Relaxed structures from a DFT study of interstitial C at the coincidence interface of NiAl(110) with O-terminated α-quartz SiO2(0001)

They can include metastable forms and reference structures, such as a clean host or a free molecule. Learned potentials proposed many of the starting structures, and made any amorphous part.

A periodic cell (Al92CNi92O96Si40), relaxed in r2SCAN with the first 54 atoms held:
321
Lattice="8.5906 0 0 0 20.2483 0 -0.2055 -1.1179 22.9978" pbc="T T T"
Al 0.323 1.729 0.011
Al 5.979 9.548 0.025
Al 0.394 13.598 -0.001
Ni 4.376 11.595 0.145
Ni 4.623 15.631 0.084
Ni 7.573 15.771 0.084
Al 6.074 5.73 0.183
Ni 1.766 19.882 0.2
Ni 4.412 19.917 0.238
Ni 7.407 20.069 0.189
Ni 7.306 3.6 0.286
Ni 2.131 4.267 0.263
Ni 1.568 7.398 0.301
Ni 7.726 11.599 0.334
Ni 4.506 3.777 0.377
Ni 7.671 7.635 0.387
Ni 3.167 9.546 0.438
Ni 1.755 11.624 0.533
O 2.204 10.683 20.132
Si 1.721 12.199 20.113
Si 6.151 -0.818 20.418
Si 1.805 7.101 20.401
Si 5.924 9.851 20.381
Si 6.051 14.707 20.443
Si 1.688 17.089 20.406
Si 5.831 4.633 20.533
Si 1.35 2.234 20.606
O 5.475 0.411 21.19
O 1.165 8.38 21.202
O 6.087 8.532 21.294
O 2.344 15.921 21.348
O 1.01 3.581 21.419
O 5.422 11.062 21.354
O 6.557 13.489 21.383
O 5.229 15.69 21.448
O 6.41 18.176 21.432
O 2.326 6.003 21.451
Al 2.36 9.73 21.535
O 0.728 17.831 21.503
O 6.87 3.853 21.569
O 1.46 12.817 21.64
O 1.416 0.973 21.668
O 4.889 5.296 21.715
Al -0.101 4.444 22.546
Al 3.287 5 22.596
Al 5.874 12.322 22.563
Al 5.809 16.915 22.613
Al 5.644 0.659 22.918
Al 0.334 8.46 22.94
Al 3.006 16.685 22.894
Al 0.069 16.781 22.876
Al 2.833 0.674 22.972
Al 2.891 12.56 22.989
Ni 1.487 14.754 22.977
Ni 4.7 13.734 1.824
Ni 4.663 17.789 1.836
Ni 7.375 17.811 1.769
Ni 7.43 13.736 1.924
Al 3.177 15.745 1.941
Ni 1.74 17.768 1.902
Ni 7.426 1.646 2.003
Al 0.367 3.651 2.026
Ni 7.573 5.653 2.048
Al 0.33 15.736 1.968
Al 6.06 15.759 1.976
Al 0.27 19.819 2.047
Ni 1.723 1.556 2.063
Ni 4.572 1.609 2.075
Ni 4.495 5.673 2.052
Al 6.015 7.65 2.08
Al 3.202 7.737 2.052
Ni 7.483 9.666 2.056
Al 6.048 11.711 2.067
Ni 1.76 13.708 2.098
Al 3.128 19.813 2.124
Al 6.005 19.86 2.063
Al 3.118 3.59 2.244
Al 6.01 3.659 2.193
Ni 1.767 5.703 2.172
Ni 4.725 9.707 2.193
Al 3.272 11.689 2.249
Al 0.377 7.706 2.263
Ni 1.696 9.725 2.312
Al 0.287 11.718 2.318
Al 0.274 17.767 3.916
Al 3.192 17.772 3.94
Al 6.035 13.749 4.049
Ni 1.758 15.748 3.951
Ni 4.625 15.772 3.98
Ni 7.458 15.752 3.999
Al 6.043 17.789 3.964
Al 0.286 1.589 4.085
Al 3.148 1.579 4.132
Al 6.043 1.59 4.104
Ni 4.609 3.609 4.147
Ni 7.503 3.615 4.103
Al 0.319 5.648 4.131
Al 3.17 5.644 4.138
Al 6.062 5.639 4.072
Ni 4.621 7.653 4.071
Ni 7.455 7.655 4.105
Al 3.225 13.746 4.08
Al 0.302 13.753 4.111
Ni 1.693 19.809 4.079
Ni 4.604 19.805 4.069
Ni 7.464 19.81 4.074
Ni 1.682 3.613 4.162
Ni 1.802 7.684 4.163
Al 0.297 9.703 4.217
Al 3.218 9.697 4.2
Al 6.077 9.692 4.159
Ni 1.781 11.722 4.237
Ni 4.67 11.71 4.216
Ni 7.429 11.748 4.218
Ni 1.728 17.789 5.878
Al 0.363 15.748 6.04
Al 3.145 15.758 6.034
Al 6.038 15.762 6.049
Ni 4.576 17.796 6.003
Ni 7.499 17.757 5.981
Ni 4.618 1.596 6.137
Al 3.145 3.603 6.129
Ni 4.661 5.611 6.063
Ni 7.494 5.646 6.139
Ni 1.726 5.666 6.136
Al 3.211 7.675 6.134
Al 6.052 7.663 6.119
Al 0.305 19.806 6.115
Al 3.139 19.823 6.085
Al 6.04 19.805 6.085
Ni 1.685 1.582 6.168
Ni 7.488 1.565 6.164
Al 0.308 3.622 6.197
Al 6.079 3.591 6.155
Al 0.324 7.683 6.17
Ni 1.751 9.717 6.222
Ni 4.651 9.697 6.215
Ni 7.477 9.712 6.177
Al 0.305 11.726 6.242
Al 3.216 11.719 6.218
Al 6.059 11.748 6.245
Ni 1.775 13.715 6.153
Ni 4.619 13.75 6.158
Ni 7.471 13.753 6.173
Al 3.253 5.637 7.998
Ni 4.492 15.801 8.033
Ni 7.598 15.768 8.025
Al 0.367 17.778 7.955
Al 3.084 17.808 7.957
Al 6.042 17.771 7.966
Al 3.147 1.582 8.103
Ni 4.564 3.572 8.111
Al 6.063 5.625 8.074
Ni 1.851 7.673 8.144
Ni 4.63 7.682 8.123
Ni 7.42 7.668 8.121
Ni 4.55 19.797 8.062
Ni 7.492 19.8 8.135
Al 6.066 1.517 8.169
Al 0.294 1.618 8.227
Ni 1.77 3.643 8.213
Ni 7.517 3.626 8.225
Al 0.317 5.677 8.177
Al 0.302 9.667 8.204
Al 3.197 9.693 8.191
Al 6.093 9.712 8.177
Al 0.371 13.737 8.158
Al 3.225 13.727 8.202
Al 5.973 13.835 8.24
Ni 1.72 -0.393 8.252
Ni 1.795 11.729 8.259
Ni 4.643 11.705 8.271
Ni 7.419 11.774 8.35
Ni 1.791 15.711 8.282
Ni 6.082 15.847 9.843
Ni 4.557 17.77 9.762
Ni 7.483 17.833 9.794
Ni 4.641 5.684 9.945
Ni 7.504 13.815 9.948
Ni 4.555 1.565 9.991
Ni 2.097 5.631 9.966
Ni 4.683 9.673 10.019
Ni 1.691 17.805 9.953
Ni 1.805 1.647 10.064
Al 5.952 3.552 10.062
Ni 0.33 7.547 10.106
Ni 7.49 9.59 10.109
Ni 1.712 9.708 10.056
Ni 1.799 13.657 10.11
Ni 7.471 1.701 10.169
Ni 7.169 5.574 10.208
Al 6.038 7.695 10.216
Ni 5.939 19.735 10.157
Al 0.141 -0.384 10.339
C 0.368 5.765 10.333
Al 3.256 11.626 10.349
Al 0.31 11.752 10.332
Al 0.251 15.868 10.313
Al 3.283 -0.489 10.434
Al 3.199 7.73 10.446
Al 3.298 15.824 10.356
Al 3.296 3.618 10.542
Al 6.047 11.744 10.567
Al 0.46 3.694 10.787
O 4.569 12.357 11.626
O 7.619 11.314 11.706
O 3.154 14.547 11.651
Al 6.009 17.515 11.659
O 0.181 15.331 12.014
Al 5.545 0.923 12.06
Al 1.365 18.347 12.173
O 0.316 -0.448 12.303
O 3.712 4.116 12.307
Al 5.238 5.378 12.317
O 2.719 7.983 12.309
Al 0.905 8.069 12.255
O 0.602 4.106 12.541
O 7.012 5.545 12.467
O 2.905 19.202 12.54
O 7.145 1.44 12.581
Si 3.941 13.518 12.65
O 4.6 17.168 12.665
O 7.22 17.365 12.902
O 4.924 6.855 13.133
O 0.431 9.454 13.141
O 4.516 1.712 13.212
Si 8.122 10.764 13.198
Si 8.201 16.169 13.235
Si 8.308 5.169 13.32
Si 8.281 0.64 13.367
Si 4.017 18.421 13.432
O 5.124 14.281 13.478
Si 4.049 3.159 13.587
Si 3.791 7.853 13.551
O 0.598 6.624 13.737
O 2.949 12.725 13.698
O 0.986 17.221 13.673
O 5.228 19.493 13.74
O 0.387 11.992 13.832
O 0.802 1.651 13.944
O 4.407 9.284 13.995
O 6.779 10.438 14.011
O 5.283 4.179 14.06
O 7.563 15.168 14.346
O 7.631 -0.164 14.633
O 2.922 3.065 14.728
Si 1.755 12.19 14.687
O 7.781 4.646 14.776
O 2.967 7.221 14.789
Si 6.084 14.588 14.765
O 3.292 17.911 14.795
Si 5.695 9.663 14.901
Si 6.146 -0.589 15.097
Si 1.812 17.376 15.128
Si 1.719 2.082 15.192
Si 1.443 6.953 15.191
Si 6.289 4.416 15.339
O 2.024 10.772 15.448
O 6.234 13.183 15.543
O 6.283 8.31 15.585
O 1.716 15.903 15.692
O 2.219 0.69 15.84
O 1.523 13.296 15.841
O 5.448 15.691 15.775
O 0.925 8.32 15.879
O 6.136 18.261 15.867
O 5.466 0.563 15.989
O 5.279 10.711 16.047
O 1.426 5.659 16.137
O 5.772 5.718 16.118
O 1.143 18.477 16.08
O 6.216 3.095 16.228
O 0.965 2.971 16.318
Si 1.528 9.688 16.561
Si 6.042 7.193 16.729
Si 5.714 12.136 16.663
Si 1.571 14.65 16.698
Si 5.758 16.957 16.742
Si 1.703 -0.448 16.859
Si 5.661 1.795 17.004
Si 1.231 4.362 17.099
O 4.377 12.666 17.382
O 2.808 9.302 17.461
O 0.339 10.295 17.473
O 0.197 14.775 17.541
O 7.384 7.085 17.637
O 4.752 7.554 17.61
O 2.871 14.749 17.646
O 4.41 17.205 17.611
O 0.453 0.101 17.696
O 4.233 2.163 17.664
O 6.904 11.965 17.722
O 7.058 16.723 17.676
O 2.976 -0.83 17.756
O -0.124 4.645 17.949
O 2.568 4.204 18.034
O 6.737 1.389 18.112
Si 3.838 13.741 18.448
Si 3.845 8.583 18.459
Si 8.039 11.155 18.52
Si 8.145 15.891 18.527
Si 3.876 18.381 18.6
Si 7.949 5.995 18.688
Si 8.044 0.742 18.776
Si 3.599 3.164 18.758
O 0.808 16.75 19.087
O 4.802 9.635 19.214
O 0.367 12.289 19.241
O 5.11 14.418 19.158
O 5.213 19.066 19.153
O 0.653 6.566 19.43
O 0.194 1.953 19.534
O 4.851 3.885 19.502
O 3.045 7.705 19.564
O 7.33 10.211 19.625
O 2.929 13.099 19.59
O 6.741 5.656 19.701
O 7.606 -0.41 19.808
O 7.419 15.316 19.837
O 2.968 17.902 19.841
O 2.778 2.323 19.86

A periodic cell (Al92CNi92O96Si40), relaxed in r2SCAN with the first 54 atoms held:
321
Lattice="8.5906 0 0 0 20.2483 0 -0.2055 -1.1179 22.9978" pbc="T T T"
Al 0.323 1.729 0.011
Al 5.979 9.548 0.025
Al 0.394 13.598 -0.001
Ni 4.376 11.595 0.145
Ni 4.623 15.631 0.084
Ni 7.573 15.771 0.084
Al 6.074 5.73 0.183
Ni 1.766 19.882 0.2
Ni 4.412 19.917 0.238
Ni 7.407 20.069 0.189
Ni 7.306 3.6 0.286
Ni 2.131 4.267 0.263
Ni 1.568 7.398 0.301
Ni 7.726 11.599 0.334
Ni 4.506 3.777 0.377
Ni 7.671 7.635 0.387
Ni 3.167 9.546 0.438
Ni 1.755 11.624 0.533
O 2.204 10.683 20.132
Si 1.721 12.199 20.113
Si 6.151 -0.818 20.418
Si 1.805 7.101 20.401
Si 5.924 9.851 20.381
Si 6.051 14.707 20.443
Si 1.688 17.089 20.406
Si 5.831 4.633 20.533
Si 1.35 2.234 20.606
O 5.475 0.411 21.19
O 1.165 8.38 21.202
O 6.087 8.532 21.294
O 2.344 15.921 21.348
O 1.01 3.581 21.419
O 5.422 11.062 21.354
O 6.557 13.489 21.383
O 5.229 15.69 21.448
O 6.41 18.176 21.432
O 2.326 6.003 21.451
Al 2.36 9.73 21.535
O 0.728 17.831 21.503
O 6.87 3.853 21.569
O 1.46 12.817 21.64
O 1.416 0.973 21.668
O 4.889 5.296 21.715
Al -0.101 4.444 22.546
Al 3.287 5 22.596
Al 5.874 12.322 22.563
Al 5.809 16.915 22.613
Al 5.644 0.659 22.918
Al 0.334 8.46 22.94
Al 3.006 16.685 22.894
Al 0.069 16.781 22.876
Al 2.833 0.674 22.972
Al 2.891 12.56 22.989
Ni 1.487 14.754 22.977
Ni 4.702 13.738 1.824
Ni 4.663 17.794 1.846
Ni 7.383 17.814 1.775
Ni 7.429 13.737 1.91
Al 3.175 15.75 1.943
Ni 1.738 17.767 1.906
Ni 7.426 1.653 2
Al 0.365 3.658 2.025
Al 0.333 15.738 1.968
Al 6.067 15.765 1.974
Ni 1.724 1.559 2.056
Ni 4.569 1.604 2.066
Ni 4.501 5.675 2.067
Ni 7.556 5.652 2.067
Al 3.201 7.737 2.055
Al 6.012 7.651 2.084
Ni 7.482 9.668 2.057
Al 6.048 11.713 2.065
Ni 1.761 13.706 2.095
Al 0.275 19.819 2.05
Al 3.12 19.81 2.127
Al 6.013 19.862 2.062
Al 3.121 3.595 2.244
Al 6.003 3.661 2.199
Ni 1.769 5.7 2.185
Ni 4.727 9.709 2.188
Al 3.275 11.689 2.246
Al 0.375 7.703 2.265
Ni 1.696 9.728 2.314
Al 0.286 11.72 2.315
Al 0.296 17.774 3.945
Al 6.045 13.757 4.036
Ni 1.75 15.746 3.966
Ni 4.634 15.787 3.967
Ni 7.483 15.76 4.001
Al 3.168 17.777 3.961
Al 6.072 17.795 3.96
Al 0.286 1.6 4.074
Al 3.147 1.582 4.115
Al 6.04 1.595 4.095
Ni 7.5 3.623 4.1
Al 6.037 5.64 4.107
Al 0.319 5.654 4.141
Ni 4.615 7.657 4.082
Ni 7.445 7.65 4.105
Al 0.301 13.752 4.104
Al 3.236 13.752 4.062
Ni 1.681 19.818 4.106
Ni 4.608 19.794 4.05
Ni 7.487 19.816 4.08
Ni 1.687 3.627 4.162
Ni 4.593 3.614 4.16
Al 3.17 5.652 4.163
Ni 1.804 7.689 4.166
Al 0.29 9.703 4.214
Al 3.223 9.7 4.197
Al 6.073 9.692 4.16
Ni 1.784 11.719 4.229
Ni 4.674 11.722 4.212
Ni 7.427 11.748 4.213
Ni 4.612 17.8 5.944
Al 3.153 15.758 6.014
Al 6.07 15.762 6.023
Ni 1.71 17.806 5.985
Ni 7.548 17.775 6.023
Ni 1.688 1.625 6.122
Ni 4.594 1.628 6.106
Ni 7.502 1.604 6.141
Ni 7.496 5.652 6.143
Al 6.039 7.659 6.131
Ni 1.783 13.705 6.109
Ni 4.632 13.747 6.135
Al 0.378 15.753 6.079
Al 3.146 19.839 6.083
Al 6.049 19.825 6.054
Al 0.309 3.643 6.198
Al 3.124 3.634 6.154
Al 6.07 3.623 6.157
Ni 4.611 5.619 6.156
Ni 1.72 5.681 6.176
Al 0.315 7.69 6.156
Al 3.204 7.676 6.152
Ni 1.752 9.721 6.213
Ni 4.646 9.689 6.22
Ni 7.471 9.7 6.181
Al 0.309 11.727 6.233
Al 3.22 11.716 6.21
Al 6.063 11.74 6.238
Ni 7.479 13.744 6.158
Al 0.318 19.821 6.179
Al 3.205 17.808 7.887
Al 6.051 17.756 7.902
Ni 4.54 15.774 7.958
Ni 7.6 15.774 8.04
Ni 4.602 19.832 8.028
Al 3.139 1.595 8.073
Al 6.029 1.587 8.082
Ni 4.534 3.635 8.123
Al 6.09 5.646 8.105
Al 3.155 5.658 8.145
Ni 1.793 7.702 8.127
Ni 7.448 7.694 8.128
Al 0.391 13.763 8.139
Ni 7.413 19.82 8.129
Al 0.308 1.558 8.209
Ni 7.557 3.626 8.24
Al 0.288 5.705 8.219
Ni 4.612 7.67 8.153
Al 0.3 9.705 8.201
Al 3.195 9.693 8.187
Al 6.083 9.712 8.175
Al 3.233 13.717 8.167
Al 5.986 13.819 8.23
Al 0.371 17.802 8.165
Ni 1.721 3.637 8.29
Ni 1.799 11.74 8.254
Ni 4.647 11.701 8.261
Ni 7.43 11.784 8.336
Ni 1.837 15.717 8.289
Ni 1.792 19.809 8.328
Ni 4.665 17.793 9.769
Ni 4.564 1.69 9.944
Ni 7.523 13.812 9.943
Ni 6.048 15.77 9.856
Ni 2.174 17.671 9.935
Ni 7.221 17.873 9.908
Ni 1.837 1.6 10.046
Ni 7.325 1.712 10.041
Ni 1.763 5.675 10.025
Ni 4.665 5.736 9.962
Ni 4.678 9.652 10.018
Al 5.969 3.671 10.056
Ni 7.412 5.635 10.138
Ni 0.332 7.655 10.056
Ni 7.461 9.626 10.099
Ni 1.733 9.724 10.053
Ni 1.815 13.682 10.091
Ni 5.892 -0.384 10.181
Al 6.094 7.686 10.225
Al 3.264 11.628 10.336
Al 0.326 11.768 10.329
Al 3.568 15.662 10.314
Al 0.227 15.895 10.32
Al 3.4 -0.425 10.375
Al -0.051 -0.285 10.408
Al 3.136 7.692 10.421
Al 3.235 3.722 10.498
C 0.447 17.948 10.494
Al 0.384 3.599 10.593
Al 6.059 11.751 10.553
O 4.588 12.308 11.633
O 7.641 11.283 11.69
O 3.189 14.489 11.653
Al 5.84 17.227 11.752
Al 5.547 1.101 12.02
O 0.239 15.365 12.03
Al 0.931 8.014 12.212
O 0.631 4.174 12.303
O 3.6 4.184 12.283
Al 5.248 5.393 12.29
O 7.058 5.579 12.302
O 2.759 7.952 12.298
Al 1.142 18.471 12.286
O 0.208 -0.271 12.362
O 2.78 19.133 12.493
Si 3.968 13.468 12.663
O 7.003 1.61 12.833
O 4.434 17.09 12.766
O 7.087 17.238 12.959
O 4.342 1.732 13.105
O 0.45 9.405 13.105
Si 8.337 5.169 13.181
O 4.982 6.845 13.17
Si 8.145 10.714 13.177
Si 8.175 16.126 13.257
Si 3.901 18.416 13.444
Si 8.17 0.761 13.482
Si 3.962 3.195 13.527
Si 3.816 7.827 13.549
O 5.151 14.241 13.483
O 0.62 6.59 13.696
O 2.974 12.683 13.71
O 0.866 17.285 13.724
O 0.409 11.945 13.812
O 5.128 19.46 13.752
O 0.724 1.743 14.036
O 5.275 4.168 13.953
O 4.41 9.266 13.996
O 6.8 10.404 13.997
O 7.594 15.085 14.362
O 7.788 4.574 14.602
O 7.565 -0.175 14.677
O 2.904 3.1 14.739
Si 1.762 12.163 14.684
O 2.975 7.178 14.771
Si 6.096 14.55 14.781
O 3.177 17.985 14.834
Si 5.707 9.642 14.89
Si 6.061 -0.605 15.093
Si 1.722 2.103 15.24
Si 6.31 4.381 15.226
Si 1.445 6.929 15.164
Si 1.722 17.403 15.173
O 2.03 10.758 15.466
O 6.294 8.29 15.574
O 6.227 13.153 15.567
O 1.665 15.91 15.691
O 2.212 0.677 15.822
O 0.933 8.301 15.849
O 1.51 13.293 15.811
O 5.461 15.671 15.769
O 6.084 18.256 15.883
O 5.388 0.558 15.98
O 5.841 5.687 16.036
O 5.286 10.684 16.039
O 6.224 3.066 16.124
O 1.393 5.645 16.123
O 1.065 18.484 16.154
O 1.001 2.965 16.402
Si 1.539 9.656 16.561
Si 6.054 7.155 16.696
Si 5.715 12.098 16.678
Si 1.566 14.637 16.684
Si 5.753 16.936 16.746
Si 1.702 -0.44 16.876
Si 5.652 1.805 16.958
Si 1.243 4.382 17.134
O 2.825 9.254 17.445
O 4.383 12.619 17.413
O 0.357 10.252 17.492
O 4.239 2.218 17.63
O 7.383 7.067 17.622
O 4.758 7.495 17.587
O 0.211 14.75 17.558
O 2.892 14.725 17.598
O 4.416 17.168 17.638
O 2.995 -0.849 17.732
O 0.499 0.16 17.738
O 6.917 11.922 17.719
O 7.073 16.705 17.655
O -0.118 4.645 17.975
O 6.743 1.405 18.058
O 2.588 4.264 18.061
Si 3.866 8.54 18.444
Si 3.841 13.729 18.441
Si 8.054 11.127 18.525
Si 8.152 15.88 18.525
Si 3.88 18.368 18.599
Si 7.943 5.999 18.695
Si 8.033 0.772 18.775
Si 3.6 3.183 18.752
O 0.812 16.741 19.086
O 4.822 9.6 19.197
O 0.37 12.275 19.237
O 5.109 14.411 19.157
O 5.212 19.059 19.155
O 0.644 6.582 19.433
O 4.856 3.871 19.514
O 0.152 1.978 19.57
O 3.053 7.684 19.558
O 7.339 10.2 19.641
O 2.913 13.117 19.584
O 6.731 5.664 19.703
O 7.592 -0.397 19.788
O 2.76 2.317 19.823
O 7.416 15.318 19.834
O 2.962 17.91 19.84

A slab (Al92CNi92O96Si40, net moment 0.3 μB), relaxed in r2SCAN with the first 54 atoms held:
321
Lattice="8.5906 0 0 0 20.2483 0 0 0 36.5" pbc="T T F"
Si 1.721 12.199 15.049
O 2.204 10.683 15.067
Si 1.805 7.101 15.336
Si 5.924 9.851 15.316
Si 1.688 17.089 15.341
Si 6.051 14.707 15.378
Si 6.151 19.43 15.353
Si 1.35 2.234 15.541
Si 5.831 4.633 15.468
O 5.475 0.411 16.125
O 1.165 8.38 16.137
O 6.087 8.532 16.229
O 5.422 11.062 16.289
O 6.557 13.489 16.318
O 2.344 15.921 16.283
O 1.01 3.581 16.354
O 2.326 6.003 16.386
O 5.229 15.69 16.383
O 0.728 17.831 16.438
O 6.41 18.176 16.367
O 6.87 3.853 16.504
Al 2.36 9.73 16.47
O 1.416 0.973 16.603
O 4.889 5.296 16.65
O 1.46 12.817 16.575
Al 8.49 4.444 17.481
Al 3.287 5 17.531
Al 5.874 12.322 17.498
Al 5.809 16.915 17.548
Al 3.006 16.685 17.829
Al 0.069 16.781 17.811
Al 0.117 0.612 17.944
Al 2.833 0.674 17.907
Al 5.644 0.659 17.853
Al 0.334 8.46 17.875
Al 0.188 12.48 17.932
Al 2.891 12.56 17.924
Ni 1.487 14.754 17.912
Al 5.774 8.43 17.958
Ni 4.417 14.513 18.017
Ni 7.367 14.653 18.017
Al 5.869 4.613 18.116
Ni 4.17 10.477 18.078
Ni 1.561 18.764 18.133
Ni 7.201 18.951 18.122
Ni 7.101 2.482 18.219
Ni 1.925 3.15 18.195
Ni 1.363 6.28 18.234
Ni 4.206 18.799 18.171
Ni 4.3 2.659 18.31
Ni 7.466 6.517 18.319
Ni 7.521 10.481 18.267
Ni 2.962 8.428 18.371
Ni 1.549 10.507 18.466
C 2.71 18.9 5.755
O 4.485 12.848 6.57
O 3.402 18.601 6.62
O 0.303 10.157 6.706
O 0.016 0.457 6.827
O 4.514 2.808 6.803
O 8.566 5.276 6.83
O 8.568 16.256 6.75
O 4.327 7.285 6.854
O 5.243 11.888 7.621
O 6.236 17.363 7.619
O 0.922 4.343 7.748
O 5.179 1.777 7.848
O 0.92 19.745 7.75
O 0.976 9.307 7.899
Si 7.622 16.352 7.946
O 4.914 16.717 7.93
O 5.209 6.636 8.037
Si 4.055 12.876 8.132
Si 8.35 10.344 8.22
Si 4.032 2.822 8.349
Si 3.882 17.89 8.32
Si 8.296 0.358 8.414
Si 8.31 5.205 8.424
Si 3.976 7.644 8.393
O 2.639 12.291 8.579
O 6.952 15.009 8.645
O 6.928 9.776 8.655
O 2.455 17.392 8.735
O 2.59 2.285 8.762
O 7.062 4.427 9.044
O 4.443 19.189 9.031
O 7 19.883 8.972
O 2.682 7.05 9.105
O 4.382 9.055 9.05
O 0.128 11.648 9.094
O 4.444 14.097 9.098
O 8.355 17.119 9.263
O 0.125 1.549 9.413
O 4.463 3.975 9.382
O 0.109 6.428 9.395
Si 5.753 9.586 9.737
Si 1.537 12.134 9.746
Si 5.854 14.636 9.733
Si 1.225 17.338 9.842
Si 5.737 19.645 9.933
Si 1.553 2.075 9.977
Si 5.853 4.398 10.107
Si 1.435 7.007 10.126
O 5.432 10.972 10.488
O 1.356 13.527 10.52
O 5.372 0.795 10.649
O 1.273 18.764 10.621
O 1.102 8.483 10.68
O 6.37 13.444 10.708
O 5.5 15.913 10.666
O 1.294 3.461 10.762
O 5.669 5.845 10.788
O 6.247 8.462 10.791
O 2.011 10.99 10.783
O 1.665 16.161 10.847
O 2.17 0.966 10.969
O 6.012 18.496 11.017
O 6.161 3.272 11.23
O 1.821 5.993 11.34
Si 5.862 12.148 11.516
Si 1.654 9.673 11.635
Si 1.574 14.728 11.57
Si 6.065 7.136 11.676
Si 5.818 17.054 11.741
Si 1.792 19.83 11.715
Si 5.738 1.831 11.838
Si 1.509 4.528 11.956
O 3.013 9.159 12.321
O 7.462 6.883 12.449
O 7.079 11.664 12.441
O 4.553 12.479 12.411
O 2.972 14.564 12.374
O 0.27 14.724 12.545
O 3.1 19.304 12.484
O 7.181 16.777 12.564
O 6.952 1.27 12.723
O 4.395 2.007 12.723
O 4.869 7.346 12.736
O 0.509 10.012 12.713
O 4.509 17.107 12.704
O 0.124 4.594 12.815
O 0.61 20.138 12.757
O 2.761 4.102 12.893
Si 3.892 13.638 13.325
Si 3.946 8.473 13.427
Si 8.118 11.036 13.486
Si 8.181 15.876 13.452
Si 3.891 18.358 13.529
Si 8.043 5.874 13.564
Si 8.124 0.672 13.651
Si 3.688 3.055 13.712
O 0.832 16.728 14.031
O 4.85 9.603 14.127
O 5.103 14.37 14.104
O 5.187 19.105 14.103
O 0.36 12.256 14.175
O 0.214 1.917 14.437
O 0.662 6.554 14.365
O 4.876 3.823 14.489
O 3.063 7.713 14.544
O 2.904 13.096 14.466
O 6.813 5.527 14.559
O 7.343 10.221 14.634
O 7.582 19.858 14.726
O 2.783 2.296 14.803
O 7.396 15.34 14.75
O 2.924 17.969 14.761
Ni 7.175 16.692 19.719
Ni 4.481 12.613 19.768
Ni 7.213 12.615 19.826
Ni 1.525 16.652 19.846
Ni 4.454 16.678 19.779
Ni 7.222 0.532 19.929
Al 0.119 14.621 19.903
Al 2.965 14.636 19.872
Al 5.851 14.645 19.901
Ni 1.517 0.439 19.986
Ni 4.359 0.492 19.997
Al 0.158 2.541 19.961
Ni 7.338 4.528 20.028
Ni 4.301 4.556 20.019
Al 5.812 6.529 20.039
Al 2.99 6.612 20.006
Ni 7.273 8.547 19.998
Al 5.837 10.587 19.98
Ni 1.552 12.592 20.018
Al 0.062 18.699 19.987
Al 5.8 18.743 19.992
Al 5.795 2.545 20.131
Ni 1.557 4.578 20.14
Ni 4.518 8.579 20.129
Al 2.919 18.69 20.059
Al 2.914 2.481 20.178
Al 0.157 6.57 20.218
Ni 1.479 8.593 20.244
Al 0.077 10.595 20.238
Al 3.061 10.557 20.168
Ni 1.546 14.635 21.885
Ni 7.241 14.643 21.923
Ni 4.417 14.657 21.896
Al 0.066 16.654 21.898
Al 2.977 16.655 21.904
Al 5.835 16.673 21.911
Al 0.078 0.474 22.003
Al 2.945 0.46 22.05
Al 5.824 0.476 22.021
Ni 7.283 2.499 22.03
Al 0.079 12.639 22.012
Al 3.019 12.633 21.992
Al 5.82 12.635 21.953
Ni 1.486 18.679 22.015
Ni 4.404 18.681 22
Ni 7.245 18.695 22.013
Ni 1.484 2.497 22.087
Ni 4.389 2.5 22.095
Al 0.104 4.528 22.117
Al 2.964 4.531 22.124
Al 5.829 4.521 22.073
Ni 4.408 6.539 22.052
Ni 7.231 6.524 22.096
Ni 1.588 6.559 22.137
Al 2.998 8.57 22.131
Al 5.865 8.561 22.104
Ni 1.572 10.609 22.135
Ni 4.456 10.596 22.109
Ni 7.202 10.621 22.108
Al 0.077 8.572 22.155
Al 0.104 14.641 23.947
Al 2.97 14.646 23.944
Ni 1.535 16.662 23.905
Ni 1.508 0.493 24.048
Ni 7.25 0.473 24.047
Ni 1.563 12.61 24.023
Ni 7.218 12.629 24.04
Al 5.819 14.657 23.961
Ni 4.405 16.686 23.975
Ni 7.234 16.669 23.998
Al 0.094 18.696 24.022
Al 2.946 18.7 24.007
Al 5.822 18.694 24.032
Ni 4.405 0.475 24.051
Al 0.086 2.515 24.103
Al 2.952 2.503 24.095
Al 5.841 2.492 24.099
Ni 4.416 4.504 24.133
Al 2.997 6.545 24.146
Al 5.82 6.541 24.139
Al 0.102 6.551 24.128
Ni 4.42 8.568 24.126
Ni 7.261 8.573 24.148
Al 0.095 10.603 24.095
Al 2.988 10.599 24.104
Al 5.836 10.607 24.125
Ni 4.419 12.622 24.089
Ni 1.528 4.545 24.154
Ni 7.252 4.534 24.159
Ni 1.538 8.578 24.161
Ni 7.285 14.671 25.949
Al 0.177 16.66 25.926
Al 2.95 0.48 26.048
Al 0.094 12.629 25.99
Ni 1.546 14.62 25.97
Ni 4.352 14.683 25.952
Al 2.912 16.675 25.96
Ni 4.332 18.693 26.006
Ni 7.295 18.66 26.026
Al 5.831 0.411 26.1
Al 0.102 0.482 26.055
Ni 1.532 2.505 26.105
Ni 4.4 2.479 26.114
Ni 7.255 2.495 26.117
Al 2.975 4.518 26.148
Ni 1.567 6.563 26.127
Ni 7.243 6.556 26.135
Al 2.991 8.587 26.135
Al 5.819 8.585 26.139
Ni 1.528 10.597 26.1
Ni 4.408 10.612 26.088
Ni 7.264 10.613 26.103
Al 2.997 12.62 26.109
Al 5.785 16.664 26.091
Ni 1.532 18.717 26.058
Al 0.106 4.548 26.186
Al 5.819 4.524 26.182
Ni 4.399 6.555 26.2
Al 0.102 8.551 26.182
Al 5.78 12.707 26.203
Ni 1.482 12.642 27.923
Ni 7.35 12.617 27.94
Ni 4.183 16.592 27.947
Ni 7.459 16.664 27.854
Ni 1.557 0.464 27.983
Ni 4.353 0.475 28.019
Ni 7.292 0.496 28.018
Ni 5.869 14.759 27.954
Ni 1.492 16.684 28.031
Ni 5.787 18.538 27.963
Ni 1.571 4.482 28.069
Ni 0.118 6.472 28.104
Ni 1.572 8.635 28.087
Ni 4.386 8.666 28.071
Ni 7.242 8.655 28.088
Al 0.075 14.597 28.059
Al 2.984 14.576 28.075
Al 0.068 18.771 28.101
Al 0.119 2.476 28.221
Al 2.968 2.487 28.233
Al 5.819 2.458 28.162
Ni 7.252 4.487 28.154
Ni 4.364 4.574 28.167
Al 5.904 6.65 28.223
Al 0.115 10.657 28.215
Al 2.956 10.678 28.161
Al 5.845 10.652 28.152
Al 3.023 18.686 28.162
Al 2.879 6.585 28.27
Al 5.863 16.728 29.571
Al 5.846 19.989 29.698
Al 0.102 7.997 29.79
Al 5.827 4.547 29.997
Al 8.587 16.682 29.951
